Relaxed structures from a DFT study of the etch step (*N)2GeF2 + HF(g) → (*N)GeF3···*NH (HF adding across the Ge-N back bond; once the site has reacted with 1 HF; Ge in place of the reacting Si atom; the site also has a dative bond to *NH2) on β-Si3N4(0001) with 6.0 NH2 and 6.0 NH per nm²

They can include metastable forms and reference structures, such as a clean host or a free molecule. Learned potentials proposed many of the starting structures, and made any amorphous part.

A slab (FGeH43N68Si44), relaxed in r2SCAN+rVV10 with the first 60 atoms held:
157
Lattice="13.1581 0 0 -6.5791 11.3953 0 0 0 22.5" pbc="T T F"
H 10.907 0.976 6
H 6.859 1.361 6
H 1.971 1.461 6
H 4.328 4.775 6
H 0.28 5.159 6
H 8.55 5.26 6
H -2.251 8.573 6
H 6.859 8.958 6
H 1.971 9.058 6
H 4.546 1.866 6.36
H -0.657 2.727 6.36
H 9.269 3.005 6.359
H -2.033 5.664 6.36
H 5.922 6.525 6.36
H 2.689 6.803 6.359
H 4.546 9.463 6.36
H -0.657 10.323 6.36
H -3.89 10.602 6.359
N 8.772 0 7.197
Si 10.487 0.212 7.197
Si 7.731 1.379 7.197
Si 1.52 2.207 7.197
N -0.203 2.392 7.197
N 4.609 2.426 7.197
N 8.752 2.779 7.197
N 2.193 3.798 7.197
Si 3.908 4.011 7.197
Si 1.152 5.177 7.197
Si 8.099 6.006 7.197
N -1.97 6.225 7.197
N 6.376 6.191 7.197
N 2.173 6.577 7.197
N -4.386 7.597 7.197
Si -2.672 7.809 7.197
Si 7.731 8.975 7.197
Si 1.52 9.804 7.197
N -0.203 9.989 7.197
N 4.609 10.023 7.197
N -4.406 10.375 7.197
N 4.386 0 8.649
N 10.985 1.02 8.649
N 1.97 1.372 8.649
N 6.783 1.406 8.649
Si 5.059 1.591 8.649
Si -1.152 2.42 8.649
Si 9.251 3.586 8.649
N -2.193 3.799 8.649
N 4.406 4.818 8.649
N 0.203 5.205 8.649
N 8.549 5.171 8.649
Si -1.52 5.389 8.649
Si 5.427 6.218 8.649
Si 2.672 7.384 8.649
N 4.386 7.597 8.649
N -2.173 8.617 8.649
N 1.97 8.969 8.649
N 6.782 9.003 8.649
Si 5.059 9.188 8.649
Si -1.152 10.017 8.649
Si -3.908 11.183 8.649
N 8.769 0.005 10.127
Si 10.489 0.201 10.102
Si 7.735 1.394 10.103
Si 1.505 2.213 10.085
N -0.221 2.396 10.106
N 4.617 2.416 10.095
N 8.758 2.796 10.096
N 2.192 3.802 10.141
Si 3.916 4.002 10.106
Si 1.157 5.194 10.108
Si 8.086 6.005 10.101
N -1.957 6.212 10.095
N 6.362 6.191 10.092
N 2.18 6.594 10.098
N 8.774 7.591 10.127
Si -2.665 7.797 10.102
Si 7.738 8.977 10.1
Si 1.506 9.809 10.1
N -0.218 9.988 10.094
N 4.617 10.013 10.093
N -4.388 10.37 10.087
N 1.982 1.349 11.493
Si -3.9 11.172 11.546
N 10.98 1.003 11.558
N 6.789 1.424 11.557
Si 5.068 1.583 11.554
Si -1.177 2.406 11.567
Si 9.243 3.606 11.559
N 4.419 4.807 11.559
N 0.219 5.222 11.569
N 8.531 5.178 11.557
Si -1.505 5.392 11.561
Si 5.421 6.216 11.554
Si 2.671 7.415 11.554
N 4.389 7.604 11.644
N -2.173 8.603 11.555
N 1.956 8.984 11.553
N 6.796 9.009 11.551
Si 5.08 9.19 11.555
Si -1.159 9.999 11.558
N -2.194 3.803 11.653
N -2.186 11.389 11.652
N 4.529 2.455 12.928
N 8.747 2.729 12.939
N 6.426 6.23 12.934
N -2.024 6.262 12.935
N 2.171 6.565 12.949
N -0.156 10.002 12.939
N 4.567 10.058 12.935
N -4.445 10.352 12.932
Si 10.469 0.228 13.027
Si 7.719 1.366 13.018
Ge 1.554 2.221 13.019
N -0.232 2.388 13.006
Si 3.925 4.055 13.038
Si 1.139 5.211 13.041
Si 8.12 6.02 13.018
Si -2.686 7.84 13.027
Si 7.717 8.974 13.024
Si 1.538 9.806 13.022
N 8.763 0.002 13.177
N 2.222 3.883 13.241
N -4.389 7.611 13.181
H 9.501 2.681 13.625
H -0.522 3.131 13.642
H -2.439 5.632 13.62
H 2.924 6.529 13.634
H 6.085 6.907 13.616
H 4.185 9.423 13.633
H -0.521 10.645 13.639
H 4.281 1.835 13.691
H -3.831 10.486 13.728
N 6.72 1.312 14.431
F 2.103 1.356 14.437
N 4.397 4.929 14.444
N 0.128 5.115 14.435
N 8.68 5.187 14.425
N -2.235 8.717 14.441
N 6.719 8.892 14.434
N 2.101 8.993 14.44
N 10.873 1.115 14.453
H 11.846 1.318 14.627
H 6.136 2.114 14.618
H 8.375 4.234 14.558
H 5.373 5.145 14.581
H -0.561 5.837 14.582
H 1.775 8.053 14.607
H -1.254 8.877 14.612
H 6.099 9.675 14.591
H 10.405 0.789 15.287
H 7.214 1.032 15.268
H 3.947 4.63 15.297
H 0.603 4.86 15.289
H 8.624 5.719 15.281
H -2.719 8.441 15.283
H 7.235 8.676 15.276
H 2.067 9.552 15.281

A slab (F2GeH44N68Si44), relaxed in r2SCAN+rVV10 with the first 60 atoms held:
159
Lattice="13.1581 0 0 -6.5791 11.3953 0 0 0 22.5" pbc="T T F"
H 10.907 0.976 6
H 6.859 1.361 6
H 1.971 1.461 6
H 4.328 4.775 6
H 0.28 5.159 6
H 8.55 5.26 6
H -2.251 8.573 6
H 6.859 8.958 6
H 1.971 9.058 6
H 4.546 1.866 6.36
H -0.657 2.727 6.36
H 9.269 3.005 6.359
H -2.033 5.664 6.36
H 5.922 6.525 6.36
H 2.689 6.803 6.359
H 4.546 9.463 6.36
H -0.657 10.323 6.36
H -3.89 10.602 6.359
N 8.772 0 7.197
Si 10.487 0.212 7.197
Si 7.731 1.379 7.197
Si 1.52 2.207 7.197
N -0.203 2.392 7.197
N 4.609 2.426 7.197
N 8.752 2.779 7.197
N 2.193 3.798 7.197
Si 3.908 4.011 7.197
Si 1.152 5.177 7.197
Si 8.099 6.006 7.197
N -1.97 6.225 7.197
N 6.376 6.191 7.197
N 2.173 6.577 7.197
N -4.386 7.597 7.197
Si -2.672 7.809 7.197
Si 7.731 8.975 7.197
Si 1.52 9.804 7.197
N -0.203 9.989 7.197
N 4.609 10.023 7.197
N -4.406 10.375 7.197
N 4.386 0 8.649
N 10.985 1.02 8.649
N 1.97 1.372 8.649
N 6.783 1.406 8.649
Si 5.059 1.591 8.649
Si -1.152 2.42 8.649
Si 9.251 3.586 8.649
N -2.193 3.799 8.649
N 4.406 4.818 8.649
N 0.203 5.205 8.649
N 8.549 5.171 8.649
Si -1.52 5.389 8.649
Si 5.427 6.218 8.649
Si 2.672 7.384 8.649
N 4.386 7.597 8.649
N -2.173 8.617 8.649
N 1.97 8.969 8.649
N 6.782 9.003 8.649
Si 5.059 9.188 8.649
Si -1.152 10.017 8.649
Si -3.908 11.183 8.649
Si 10.498 0.193 10.101
Si 7.746 1.376 10.093
Si 1.51 2.193 10.136
N -0.221 2.406 10.096
N 4.625 2.423 10.089
N 8.758 2.787 10.091
N 2.192 3.786 10.144
Si 3.911 4.003 10.104
Si 1.16 5.176 10.105
Si 8.079 6.014 10.096
N -1.945 6.228 10.09
N 6.356 6.19 10.093
N 2.171 6.588 10.095
N -4.383 7.594 10.116
Si -2.666 7.809 10.104
Si 7.742 8.982 10.099
Si 1.504 9.799 10.103
N -0.218 9.989 10.095
N 4.626 10.011 10.095
N -4.384 10.376 10.099
N 2.204 11.387 10.124
N 6.817 1.39 11.542
Si 5.103 1.607 11.545
Si -1.233 2.447 11.485
Si 9.214 3.622 11.541
N 4.371 4.833 11.549
Si -1.501 5.409 11.548
N 6.797 8.987 11.547
Si 5.087 9.175 11.549
N 4.399 0.022 11.646
N 10.999 1.001 11.569
N 1.92 1.332 11.583
N 10.929 3.834 11.602
N 0.221 5.172 11.571
N 8.512 5.187 11.55
Si 5.408 6.21 11.553
Si 2.666 7.395 11.555
N 4.382 7.601 11.645
N -2.182 8.615 11.557
N 1.95 8.968 11.557
Si -1.167 10.014 11.559
Si -3.897 11.182 11.567
N 4.722 2.549 12.908
N 8.739 2.733 12.92
N 6.41 6.21 12.938
N -2.01 6.271 12.924
N 2.18 6.51 12.94
N -0.156 10.013 12.94
N 4.59 10.044 12.933
N -4.441 10.328 12.941
Si 10.469 0.193 13.029
Si 7.725 1.361 13.014
N -0.302 2.538 12.971
Si 3.925 4.042 13.032
Si 1.172 5.143 13.036
Si 8.105 6.019 13.015
Si -2.691 7.838 13.038
Si 7.713 8.959 13.024
Si 1.535 9.8 13.021
N 8.763 7.601 13.152
N 2.192 11.394 13.164
Ge 1.599 2.037 13.282
N 2.215 3.778 13.286
H -0.422 3.46 13.424
H 4.406 1.914 13.637
H -0.829 1.953 13.638
H -2.386 5.641 13.629
H 2.934 6.485 13.627
H 6.061 6.873 13.629
H 4.21 9.409 13.633
H -0.509 10.669 13.635
H 9.347 2.929 13.706
H -4.118 10.753 13.802
F 2.981 1.211 14.162
N 4.34 4.955 14.441
N 0.117 5.063 14.401
N 8.661 5.19 14.432
N 6.734 8.874 14.443
N 2.111 8.98 14.424
N 11.019 0.966 14.474
N 6.774 1.297 14.45
N -2.178 8.509 14.533
H 5.314 5.155 14.612
H -0.539 5.814 14.56
H 1.791 8.039 14.598
H -1.21 8.801 14.559
H 6.123 9.654 14.636
F 0.762 1.287 14.719
H 6.15 2.054 14.679
H 8.173 4.348 14.702
H 11.877 0.677 14.926
H -2.75 9.233 14.941
H 10.35 1.306 15.144
H 8.787 5.8 15.23
H 7.225 0.914 15.267
H 3.867 4.648 15.279
H 0.539 4.735 15.257
H 7.249 8.611 15.272
H 2.127 9.53 15.271

A slab (F2GeH44N68Si44), relaxed in r2SCAN+rVV10 with the first 60 atoms held:
159
Lattice="13.1581 0 0 -6.5791 11.3953 0 0 0 25" pbc="T T F"
H 10.907 0.976 6
H 6.859 1.361 6
H 1.971 1.461 6
H 4.328 4.775 6
H 0.28 5.159 6
H 8.55 5.26 6
H -2.251 8.573 6
H 6.859 8.958 6
H 1.971 9.058 6
H 4.546 1.866 6.36
H -0.657 2.727 6.36
H 9.269 3.005 6.359
H -2.033 5.664 6.36
H 5.922 6.525 6.36
H 2.689 6.803 6.359
H 4.546 9.463 6.36
H -0.657 10.323 6.36
H -3.89 10.602 6.359
N 8.772 0 7.197
Si 10.487 0.212 7.197
Si 7.731 1.379 7.197
Si 1.52 2.207 7.197
N -0.203 2.392 7.197
N 4.609 2.426 7.197
N 8.752 2.779 7.197
N 2.193 3.798 7.197
Si 3.908 4.011 7.197
Si 1.152 5.177 7.197
Si 8.099 6.006 7.197
N -1.97 6.225 7.197
N 6.376 6.191 7.197
N 2.173 6.577 7.197
N -4.386 7.597 7.197
Si -2.672 7.809 7.197
Si 7.731 8.975 7.197
Si 1.52 9.804 7.197
N -0.203 9.989 7.197
N 4.609 10.023 7.197
N -4.406 10.375 7.197
N 4.386 0 8.649
N 10.985 1.02 8.649
N 1.97 1.372 8.649
N 6.783 1.406 8.649
Si 5.059 1.591 8.649
Si -1.152 2.42 8.649
Si 9.251 3.586 8.649
N -2.193 3.799 8.649
N 4.406 4.818 8.649
N 0.203 5.205 8.649
N 8.549 5.171 8.649
Si -1.52 5.389 8.649
Si 5.427 6.218 8.649
Si 2.672 7.384 8.649
N 4.386 7.597 8.649
N -2.173 8.617 8.649
N 1.97 8.969 8.649
N 6.782 9.003 8.649
Si 5.059 9.188 8.649
Si -1.152 10.017 8.649
Si -3.908 11.183 8.649
Si 10.498 0.193 10.101
Si 7.746 1.376 10.093
Si 1.51 2.193 10.136
N -0.221 2.406 10.096
N 4.626 2.423 10.09
N 8.757 2.787 10.091
N 2.192 3.786 10.143
Si 3.911 4.003 10.104
Si 1.16 5.176 10.105
Si 8.079 6.014 10.095
N -1.944 6.228 10.09
N 6.356 6.19 10.093
N 2.17 6.588 10.095
N -4.383 7.595 10.116
Si -2.666 7.809 10.104
Si 7.742 8.982 10.099
Si 1.504 9.8 10.103
N -0.218 9.988 10.095
N 4.626 10.011 10.096
N -4.384 10.376 10.099
N 2.204 11.387 10.123
N 6.818 1.39 11.543
Si 5.103 1.607 11.546
Si -1.232 2.446 11.485
Si 9.214 3.622 11.541
N 4.371 4.833 11.549
Si -1.5 5.409 11.548
N 6.797 8.987 11.546
Si 5.087 9.175 11.549
N 4.399 0.022 11.646
N 10.998 1.001 11.569
N 1.92 1.333 11.583
N 10.929 3.834 11.603
N 0.222 5.172 11.571
N 8.513 5.187 11.55
Si 5.408 6.21 11.553
Si 2.666 7.395 11.556
N 4.381 7.601 11.645
N -2.182 8.615 11.557
N 1.95 8.968 11.557
Si -1.167 10.014 11.559
Si -3.897 11.183 11.567
N 4.724 2.55 12.908
N 8.739 2.733 12.92
N 6.41 6.209 12.938
N -2.009 6.271 12.925
N 2.179 6.511 12.94
N -0.156 10.013 12.94
N 4.591 10.045 12.933
N -4.443 10.328 12.941
Si 10.47 0.193 13.029
Si 7.725 1.361 13.015
N -0.301 2.535 12.97
Si 3.926 4.043 13.033
Si 1.172 5.143 13.036
Si 8.105 6.019 13.015
Si -2.691 7.838 13.038
Si 7.713 8.959 13.024
Si 1.536 9.8 13.021
N 8.763 7.601 13.151
N 2.192 11.394 13.163
Ge 1.6 2.04 13.283
N 2.216 3.779 13.286
H -0.421 3.456 13.425
H -0.827 1.948 13.636
H 4.41 1.915 13.638
H -2.386 5.641 13.629
H 2.932 6.487 13.628
H 6.061 6.871 13.629
H 4.211 9.409 13.633
H -0.51 10.666 13.636
H 9.34 2.936 13.708
H -4.119 10.752 13.802
F 2.981 1.205 14.157
N 4.341 4.955 14.442
N 0.117 5.06 14.401
N 8.661 5.191 14.433
N 6.734 8.873 14.443
N 2.11 8.981 14.425
N 11.022 0.963 14.473
N 6.775 1.297 14.452
N -2.178 8.508 14.533
H 5.314 5.155 14.614
H -0.54 5.81 14.561
H 1.79 8.041 14.602
H -1.207 8.792 14.561
H 6.123 9.652 14.637
F 0.768 1.312 14.734
H 6.153 2.055 14.683
H 8.169 4.352 14.705
H 11.879 0.674 14.928
H -2.745 9.239 14.937
H 10.357 1.32 15.14
H 8.789 5.802 15.229
H 7.225 0.909 15.267
H 3.865 4.649 15.279
H 0.539 4.73 15.257
H 7.251 8.61 15.272
H 2.131 9.533 15.271

A slab (F3GeH45N68Si44), relaxed in r2SCAN+rVV10 with the first 60 atoms held:
161
Lattice="13.1581 0 0 -6.5791 11.3953 0 0 0 25" pbc="T T F"
H 10.907 0.976 6
H 6.859 1.361 6
H 1.971 1.461 6
H 4.328 4.775 6
H 0.28 5.159 6
H 8.55 5.26 6
H -2.251 8.573 6
H 6.859 8.958 6
H 1.971 9.058 6
H 4.546 1.866 6.36
H -0.657 2.727 6.36
H 9.269 3.005 6.359
H -2.033 5.664 6.36
H 5.922 6.525 6.36
H 2.689 6.803 6.359
H 4.546 9.463 6.36
H -0.657 10.323 6.36
H -3.89 10.602 6.359
N 8.772 0 7.197
Si 10.487 0.212 7.197
Si 7.731 1.379 7.197
Si 1.52 2.207 7.197
N -0.203 2.392 7.197
N 4.609 2.426 7.197
N 8.752 2.779 7.197
N 2.193 3.798 7.197
Si 3.908 4.011 7.197
Si 1.152 5.177 7.197
Si 8.099 6.006 7.197
N -1.97 6.225 7.197
N 6.376 6.191 7.197
N 2.173 6.577 7.197
N -4.386 7.597 7.197
Si -2.672 7.809 7.197
Si 7.731 8.975 7.197
Si 1.52 9.804 7.197
N -0.203 9.989 7.197
N 4.609 10.023 7.197
N -4.406 10.375 7.197
N 4.386 0 8.649
N 10.985 1.02 8.649
N 1.97 1.372 8.649
N 6.783 1.406 8.649
Si 5.059 1.591 8.649
Si -1.152 2.42 8.649
Si 9.251 3.586 8.649
N -2.193 3.799 8.649
N 4.406 4.818 8.649
N 0.203 5.205 8.649
N 8.549 5.171 8.649
Si -1.52 5.389 8.649
Si 5.427 6.218 8.649
Si 2.672 7.384 8.649
N 4.386 7.597 8.649
N -2.173 8.617 8.649
N 1.97 8.969 8.649
N 6.782 9.003 8.649
Si 5.059 9.188 8.649
Si -1.152 10.017 8.649
Si -3.908 11.183 8.649
Si 10.501 0.196 10.105
Si 7.744 1.38 10.096
Si 1.509 2.193 10.129
N -0.223 2.41 10.106
N 4.622 2.422 10.087
N 8.757 2.788 10.09
Si 3.912 4.002 10.107
Si 1.158 5.18 10.106
Si 8.075 6.011 10.097
N -1.949 6.228 10.084
N 6.351 6.185 10.096
N 2.174 6.587 10.094
N 8.771 7.592 10.115
Si -2.669 7.809 10.102
Si 7.739 8.98 10.099
Si 1.507 9.801 10.103
N -0.214 9.989 10.092
N 4.627 10.013 10.096
N -4.379 10.368 10.092
N 2.206 11.391 10.129
N 2.19 3.786 10.159
N 6.813 1.407 11.546
Si 5.097 1.601 11.541
Si -1.238 2.456 11.498
Si 9.207 3.622 11.543
Si -1.512 5.415 11.543
N -2.178 8.612 11.55
N 6.801 9.001 11.549
N 4.408 0.018 11.628
N 11.005 1.006 11.575
N 1.919 1.317 11.567
N 10.922 3.839 11.598
N 4.37 4.818 11.561
N 0.215 5.18 11.569
N 8.503 5.185 11.551
Si 5.404 6.205 11.559
Si 2.671 7.399 11.553
N 4.385 7.601 11.642
N 1.949 8.968 11.557
Si 5.089 9.179 11.554
Si -1.161 10.008 11.555
Si -3.881 11.166 11.554
N 4.645 2.506 12.904
N 8.74 2.731 12.922
N 6.41 6.221 12.938
N -2.03 6.274 12.912
N 2.193 6.505 12.932
N -0.155 10.011 12.935
N 4.578 10.046 12.932
N -4.354 10.289 12.931
Si 10.466 0.198 13.033
Si 7.72 1.363 13.019
N -0.335 2.599 13.019
Si 3.905 4.027 13.044
Si 1.146 5.173 13.043
Si 8.104 6.021 13.017
Si -2.698 7.847 13.035
Si 7.729 8.971 13.022
Si 1.536 9.799 13.023
N 8.76 7.601 13.145
N 8.766 0 13.167
Ge 1.518 1.979 13.237
H -0.439 3.544 13.427
N 2.17 3.771 13.353
H 4.325 1.876 13.634
H -2.41 5.644 13.616
H 2.941 6.479 13.626
H 6.066 6.895 13.622
H 4.216 9.41 13.641
H -0.516 10.652 13.638
H -0.899 2.038 13.686
H 9.353 2.92 13.705
H -4.176 10.789 13.794
F 0.606 0.723 14.206
F 2.825 1.374 14.343
N 6.753 1.305 14.442
N 4.36 4.94 14.428
N 0.08 5.141 14.394
N 8.663 5.193 14.431
N 6.749 8.915 14.437
N 2.105 8.977 14.426
N 10.997 1.001 14.474
H 5.336 5.175 14.528
H -0.587 5.893 14.486
N -2.171 8.495 14.534
H 1.79 8.036 14.606
H -1.192 8.742 14.574
H 6.183 9.731 14.623
H 6.115 2.055 14.656
H 8.181 4.349 14.706
H 11.845 0.663 14.914
H -2.714 9.249 14.929
H 2.173 3.757 15.001
H 10.3 1.237 15.163
H 8.801 5.801 15.227
H 7.19 0.933 15.272
H 3.935 4.682 15.308
H 0.489 4.877 15.282
H 7.264 8.65 15.267
H 2.134 9.526 15.273
F 2.115 3.814 15.979

A slab (F3GeH45N68Si44), relaxed in r2SCAN+rVV10 with the first 60 atoms held:
161
Lattice="13.1581 0 0 -6.5791 11.3953 0 0 0 25" pbc="T T F"
H 10.907 0.976 6
H 6.859 1.361 6
H 1.971 1.461 6
H 4.328 4.775 6
H 0.28 5.159 6
H 8.55 5.26 6
H -2.251 8.573 6
H 6.859 8.958 6
H 1.971 9.058 6
H 4.546 1.866 6.36
H -0.657 2.727 6.36
H 9.269 3.005 6.359
H -2.033 5.664 6.36
H 5.922 6.525 6.36
H 2.689 6.803 6.359
H 4.546 9.463 6.36
H -0.657 10.323 6.36
H -3.89 10.602 6.359
N 8.772 0 7.197
Si 10.487 0.212 7.197
Si 7.731 1.379 7.197
Si 1.52 2.207 7.197
N -0.203 2.392 7.197
N 4.609 2.426 7.197
N 8.752 2.779 7.197
N 2.193 3.798 7.197
Si 3.908 4.011 7.197
Si 1.152 5.177 7.197
Si 8.099 6.006 7.197
N -1.97 6.225 7.197
N 6.376 6.191 7.197
N 2.173 6.577 7.197
N -4.386 7.597 7.197
Si -2.672 7.809 7.197
Si 7.731 8.975 7.197
Si 1.52 9.804 7.197
N -0.203 9.989 7.197
N 4.609 10.023 7.197
N -4.406 10.375 7.197
N 4.386 0 8.649
N 10.985 1.02 8.649
N 1.97 1.372 8.649
N 6.783 1.406 8.649
Si 5.059 1.591 8.649
Si -1.152 2.42 8.649
Si 9.251 3.586 8.649
N -2.193 3.799 8.649
N 4.406 4.818 8.649
N 0.203 5.205 8.649
N 8.549 5.171 8.649
Si -1.52 5.389 8.649
Si 5.427 6.218 8.649
Si 2.672 7.384 8.649
N 4.386 7.597 8.649
N -2.173 8.617 8.649
N 1.97 8.969 8.649
N 6.782 9.003 8.649
Si 5.059 9.188 8.649
Si -1.152 10.017 8.649
Si -3.908 11.183 8.649
Si 10.501 0.195 10.104
Si 7.744 1.379 10.095
Si 1.512 2.194 10.129
N -0.222 2.407 10.107
N 4.621 2.421 10.088
N 8.756 2.788 10.091
N 2.189 3.786 10.139
Si 3.91 4.003 10.104
Si 1.158 5.18 10.105
Si 8.075 6.013 10.097
N -1.954 6.229 10.084
N 6.352 6.187 10.097
N 2.173 6.588 10.095
N 8.771 7.593 10.114
Si -2.67 7.809 10.102
Si 7.739 8.979 10.099
Si 1.507 9.801 10.103
N -0.215 9.987 10.093
N 4.628 10.012 10.097
N -4.379 10.368 10.094
N 2.206 11.391 10.128
N 6.814 1.403 11.545
Si 5.098 1.6 11.54
Si -1.242 2.459 11.494
Si 9.206 3.625 11.542
Si -1.511 5.419 11.543
N 4.408 0.015 11.632
N 11.003 1.006 11.574
N 1.924 1.315 11.574
N 10.919 3.843 11.595
N 4.372 4.817 11.555
N 0.209 5.189 11.562
N 8.503 5.187 11.552
Si 5.405 6.2 11.561
Si 2.67 7.399 11.555
N 4.385 7.598 11.645
N -2.179 8.61 11.553
N 1.953 8.971 11.557
N 6.802 8.998 11.55
Si 5.089 9.175 11.554
Si -1.161 10.004 11.557
Si -3.881 11.164 11.558
N 4.647 2.506 12.903
N 8.739 2.733 12.922
N 6.404 6.202 12.948
N -2.009 6.273 12.925
N 2.179 6.52 12.938
N -0.153 10.009 12.937
N 4.58 10.044 12.932
N -4.354 10.288 12.939
Si 10.468 0.196 13.03
Si 7.722 1.363 13.018
N -0.345 2.601 13.016
Si 3.883 4.024 13.029
Si 1.156 5.165 13.028
Si 8.1 6.017 13.021
Si -2.693 7.84 13.039
Si 7.73 8.964 13.022
Si 1.538 9.799 13.023
N 8.762 7.596 13.144
N 8.768 0.001 13.169
Ge 1.516 2.041 13.216
N 2.166 3.778 13.217
H -0.451 3.543 13.43
H -2.377 5.644 13.635
H 2.928 6.479 13.629
H 6.05 6.858 13.643
H 4.211 9.409 13.638
H -0.517 10.646 13.642
H 4.384 1.882 13.656
H -0.899 2.03 13.683
H 9.345 2.93 13.708
H -4.222 10.799 13.803
F 0.669 0.756 14.204
N 6.756 1.309 14.445
N 4.288 4.915 14.446
N 0.132 5.083 14.417
N 8.665 5.192 14.436
N 6.753 8.912 14.439
N 2.109 8.983 14.429
N 11.014 0.991 14.472
F 2.82 1.535 14.495
N -2.174 8.495 14.539
H 5.259 5.119 14.63
H -0.508 5.838 14.611
H 1.803 8.038 14.604
H -1.191 8.73 14.581
H 6.169 9.715 14.621
H 6.151 2.085 14.669
H 8.175 4.357 14.72
H 11.855 0.638 14.911
H -2.708 9.266 14.913
H 10.323 1.238 15.164
H 8.808 5.806 15.227
H 7.206 0.939 15.269
H 3.798 4.608 15.278
H 0.594 4.745 15.252
H 7.265 8.65 15.271
H 2.129 9.532 15.276
H 2.6 2.495 15.705
F 2.437 3.161 16.367

A slab (F3GeH45N68Si44), relaxed in r2SCAN+rVV10 with the first 60 atoms held:
161
Lattice="13.1581 0 0 -6.5791 11.3953 0 0 0 25" pbc="T T F"
H 10.907 0.976 6
H 6.859 1.361 6
H 1.971 1.461 6
H 4.328 4.775 6
H 0.28 5.159 6
H 8.55 5.26 6
H -2.251 8.573 6
H 6.859 8.958 6
H 1.971 9.058 6
H 4.546 1.866 6.36
H -0.657 2.727 6.36
H 9.269 3.005 6.359
H -2.033 5.664 6.36
H 5.922 6.525 6.36
H 2.689 6.803 6.359
H 4.546 9.463 6.36
H -0.657 10.323 6.36
H -3.89 10.602 6.359
N 8.772 0 7.197
Si 10.487 0.212 7.197
Si 7.731 1.379 7.197
Si 1.52 2.207 7.197
N -0.203 2.392 7.197
N 4.609 2.426 7.197
N 8.752 2.779 7.197
N 2.193 3.798 7.197
Si 3.908 4.011 7.197
Si 1.152 5.177 7.197
Si 8.099 6.006 7.197
N -1.97 6.225 7.197
N 6.376 6.191 7.197
N 2.173 6.577 7.197
N -4.386 7.597 7.197
Si -2.672 7.809 7.197
Si 7.731 8.975 7.197
Si 1.52 9.804 7.197
N -0.203 9.989 7.197
N 4.609 10.023 7.197
N -4.406 10.375 7.197
N 4.386 0 8.649
N 10.985 1.02 8.649
N 1.97 1.372 8.649
N 6.783 1.406 8.649
Si 5.059 1.591 8.649
Si -1.152 2.42 8.649
Si 9.251 3.586 8.649
N -2.193 3.799 8.649
N 4.406 4.818 8.649
N 0.203 5.205 8.649
N 8.549 5.171 8.649
Si -1.52 5.389 8.649
Si 5.427 6.218 8.649
Si 2.672 7.384 8.649
N 4.386 7.597 8.649
N -2.173 8.617 8.649
N 1.97 8.969 8.649
N 6.782 9.003 8.649
Si 5.059 9.188 8.649
Si -1.152 10.017 8.649
Si -3.908 11.183 8.649
N 8.787 -0.001 10.133
Si 10.505 0.198 10.111
Si 7.746 1.383 10.096
Si 1.5 2.21 10.116
N -0.227 2.405 10.118
N 4.607 2.414 10.089
N 8.759 2.788 10.089
N 2.193 3.78 10.149
Si 3.914 4.004 10.106
Si 1.155 5.181 10.11
Si 8.072 6.008 10.099
N -1.952 6.233 10.079
N 6.349 6.183 10.098
N 2.177 6.583 10.091
N 8.769 7.588 10.115
Si -2.672 7.809 10.1
Si 7.739 8.972 10.097
Si 1.511 9.803 10.103
N -0.211 9.994 10.089
N 4.629 10.013 10.097
N -4.37 10.356 10.091
N 6.816 1.422 11.548
Si 5.105 1.612 11.546
Si -1.241 2.473 11.522
Si 9.207 3.625 11.541
Si -1.507 5.427 11.54
N -2.184 8.621 11.545
N 6.801 9.007 11.549
N 4.415 0.03 11.615
N 11.022 1.003 11.586
N 1.772 1.238 11.593
N 10.915 3.853 11.583
N 4.374 4.805 11.562
N 0.211 5.19 11.562
N 8.493 5.18 11.552
Si 5.402 6.192 11.565
Si 2.67 7.397 11.551
N 4.386 7.593 11.638
N 1.952 8.969 11.554
Si 5.086 9.17 11.554
Si -1.157 10.007 11.55
Si -3.845 11.124 11.562
H 0.865 0.761 11.688
N 4.597 2.479 12.906
N 8.752 2.728 12.921
N 6.403 6.202 12.948
N -2.018 6.289 12.908
N 2.187 6.513 12.926
N -0.154 10.018 12.929
N 4.57 10.034 12.929
N -4.308 10.244 12.93
Si 10.473 0.189 13.043
Si 7.727 1.364 13.022
Si 3.855 4.006 13.031
Si 1.153 5.166 13.043
Si 8.099 6.008 13.024
Si -2.701 7.851 13.035
Si 7.733 8.955 13.022
Si 1.537 9.799 13.022
N -0.415 2.643 13.083
N 8.758 7.585 13.14
N 8.769 0 13.168
N 2.153 3.772 13.238
H -0.542 3.608 13.431
H 4.226 1.837 13.604
H -2.347 5.663 13.638
H 2.931 6.482 13.623
H 6.047 6.852 13.647
H 4.22 9.399 13.644
H -0.516 10.654 13.637
H -1.039 2.121 13.734
H 9.366 2.916 13.704
Ge 1.374 2.152 13.766
H -4.25 10.822 13.762
F 0.523 0.548 13.974
F 2.81 1.282 14.418
N 6.744 1.31 14.431
N 4.303 4.909 14.434
N 0.116 5.17 14.407
N 8.662 5.183 14.436
N 6.754 8.922 14.436
N 2.093 8.974 14.426
N 10.983 0.979 14.498
N -2.174 8.499 14.535
H 6.065 2.035 14.605
H 5.281 5.087 14.607
H -0.495 5.945 14.604
H 1.783 8.028 14.591
H -1.186 8.714 14.577
H 6.205 9.75 14.615
H 8.183 4.34 14.718
H 11.858 0.688 14.918
H -2.69 9.289 14.895
H 10.284 1.169 15.198
H 0.408 4.644 15.219
H 8.813 5.792 15.229
H 7.169 0.968 15.28
H 3.817 4.627 15.274
H 7.273 8.661 15.265
H 2.107 9.515 15.278
F 0.868 2.646 15.405
